Relaxed structures: Fm-3m ScSe(100) on Pnma Cs2S(100)

4 cells of ScSe(100) on 1 of Cs2S(100), with [001] along [010]; the film is strained by −1.8% and −4.5% in the plane and +0.9% along its normal. The learned potential PET-MAD placed the film on the substrate, for up to three pairs of terminations. DFT then relaxed up to 6 Å on each side of the interface, with the rest of the substrate held and the rest of the film rigid, and the same atoms of each slab alone.

The interface (20 Cs, 10 S, 20 Sc and 20 Se atoms), relaxed in r2SCAN+rVV10:
70
Lattice="5.354 0 0 0 10.4148 0 0 0 48" pbc="T T F"
Cs 1.345 7.256 6.587
Cs 1.335 1.041 6.923
S 4.008 9.224 7.992
S 1.339 4.094 8.242
Cs 4.019 5.867 9.126
Cs 4.017 1.847 9.937
Cs 1.342 8.659 10.482
Cs 1.342 4.43 11.664
S 1.339 1.16 12.39
S 4.016 6.367 12.522
Cs 4.016 9.656 13.317
Cs 4.016 3.384 14.354
Cs 1.339 7.031 14.793
Cs 1.339 0.759 15.829
S 1.339 4.048 16.624
S 4.016 9.255 16.756
Cs 4.016 5.966 17.552
Cs 4.016 1.823 18.588
Cs 1.339 8.592 19.027
Cs 1.339 4.449 20.063
S 1.339 1.16 20.859
S 4.016 6.367 20.991
Cs 4.019 9.641 21.712
Cs 4.03 3.507 22.934
Cs 1.352 7.069 23.508
Cs 1.357 0.672 24.286
S 4.033 9.265 25.079
S 1.364 4.022 25.432
Cs 4.036 6.223 26.514
Cs 4.044 2.003 26.734
Se 1.431 1.639 29.797
Se 4.103 4.246 29.824
Se 1.433 6.846 29.783
Se 4.105 9.461 29.795
Sc 4.11 1.634 30.532
Sc 1.424 4.244 30.454
Sc 4.111 6.867 30.51
Sc 1.427 9.449 30.47
Sc 1.425 1.642 32.576
Sc 4.11 4.246 32.582
Sc 1.425 6.855 32.563
Sc 4.111 9.451 32.571
Se 1.432 4.25 33.136
Se 1.433 9.454 33.146
Se 4.104 1.641 33.176
Se 4.104 6.85 33.167
Se 1.431 1.647 35.837
Sc 4.108 1.647 35.837
Sc 1.431 4.251 35.837
Se 4.108 4.251 35.837
Se 1.431 6.855 35.837
Sc 4.108 6.855 35.837
Sc 1.431 9.459 35.837
Se 4.108 9.459 35.837
Se 4.102 1.636 38.49
Se 1.425 4.24 38.49
Se 4.102 6.844 38.49
Se 1.425 9.447 38.49
Sc 1.426 1.636 38.725
Sc 4.103 4.239 38.725
Sc 1.426 6.843 38.725
Sc 4.103 9.447 38.725
Sc 4.1 1.643 41.071
Sc 1.423 4.246 41.071
Sc 4.1 6.85 41.071
Sc 1.423 9.454 41.071
Se 1.423 1.641 41.531
Se 4.099 4.245 41.531
Se 1.423 6.849 41.531
Se 4.099 9.452 41.531

The strained slab of Fm-3m ScSe(100) alone (20 Sc and 20 Se atoms), relaxed in r2SCAN+rVV10:
40
Lattice="5.354 0 0 0 10.4148 0 0 0 25.6" pbc="T T F"
Se 1.44 1.65 6.794
Se 4.117 4.254 6.794
Se 1.44 6.858 6.794
Se 4.117 9.461 6.794
Sc 4.117 1.65 7.465
Sc 1.44 4.254 7.465
Sc 4.117 6.858 7.465
Sc 1.44 9.461 7.465
Sc 1.44 1.651 9.557
Sc 4.117 4.254 9.557
Sc 1.44 6.858 9.557
Sc 4.117 9.462 9.557
Se 4.117 1.651 10.13
Se 1.44 4.254 10.13
Se 4.117 6.858 10.13
Se 1.44 9.462 10.13
Se 1.44 1.655 12.815
Sc 4.117 1.655 12.815
Sc 1.44 4.259 12.815
Se 4.117 4.259 12.815
Se 1.44 6.862 12.815
Sc 4.117 6.862 12.815
Sc 1.44 9.466 12.815
Se 4.117 9.466 12.815
Se 4.111 1.644 15.468
Se 1.434 4.248 15.468
Se 4.111 6.851 15.468
Se 1.434 9.455 15.468
Sc 1.436 1.643 15.703
Sc 4.113 4.247 15.703
Sc 1.436 6.851 15.703
Sc 4.113 9.455 15.703
Sc 4.109 1.65 18.049
Sc 1.433 4.254 18.049
Sc 4.109 6.858 18.049
Sc 1.433 9.461 18.049
Se 1.432 1.649 18.509
Se 4.109 4.253 18.509
Se 1.432 6.856 18.509
Se 4.109 9.46 18.509

The interface (20 Cs, 10 S, 20 Sc and 20 Se atoms), relaxed in r2SCAN+rVV10:
70
Lattice="5.354 0 0 0 10.4148 0 0 0 50.4" pbc="T T F"
Cs 4.019 3.322 7.456
Cs 1.341 0.136 8.324
S 1.337 3.793 9.332
S 4.013 9.387 9.808
Cs 4.021 6.098 10.253
Cs 4.018 1.869 11.448
Cs 1.34 8.602 11.974
Cs 1.344 4.422 12.827
S 1.339 1.16 13.71
S 4.016 6.367 13.842
Cs 4.016 9.656 14.637
Cs 4.016 3.384 15.673
Cs 1.339 7.031 16.112
Cs 1.339 0.759 17.148
S 1.339 4.048 17.944
S 4.016 9.255 18.076
Cs 4.016 5.966 18.872
Cs 4.016 1.823 19.908
Cs 1.339 8.592 20.347
Cs 1.339 4.449 21.383
S 1.339 1.16 22.178
S 4.016 6.367 22.311
Cs 4.017 9.673 23.187
Cs 4.024 3.477 24.195
Cs 1.34 7.074 24.56
Cs 1.35 0.899 25.95
S 1.351 4.258 26.378
S 4.032 8.977 26.561
Cs 4.028 5.188 28.03
Cs 1.356 8.164 28.318
Se 1.41 0.285 31.342
Se 4.087 2.902 31.341
Se 1.411 5.512 31.313
Se 4.087 8.095 31.329
Sc 4.088 0.286 31.998
Sc 1.411 2.904 31.996
Sc 4.088 5.504 32.049
Sc 1.411 8.102 32.067
Sc 1.41 0.287 34.115
Sc 4.087 2.903 34.111
Sc 1.41 5.499 34.098
Sc 4.088 8.103 34.11
Se 4.087 0.297 34.673
Se 1.411 2.894 34.671
Se 4.087 5.501 34.7
Se 1.411 8.102 34.707
Se 1.413 0.299 37.366
Sc 4.09 0.299 37.366
Sc 1.413 2.903 37.366
Se 4.09 2.903 37.366
Se 1.413 5.507 37.366
Sc 4.09 5.507 37.366
Sc 1.413 8.11 37.366
Se 4.09 8.11 37.366
Se 4.083 0.288 40.019
Se 1.406 2.892 40.019
Se 4.083 5.496 40.019
Se 1.406 8.099 40.019
Sc 1.408 0.288 40.254
Sc 4.085 2.891 40.254
Sc 1.408 5.495 40.254
Sc 4.085 8.099 40.254
Sc 4.082 0.294 42.6
Sc 1.405 2.898 42.6
Sc 4.082 5.502 42.6
Sc 1.405 8.105 42.6
Se 1.404 0.293 43.06
Se 4.081 2.897 43.06
Se 1.404 5.5 43.06
Se 4.081 8.104 43.06
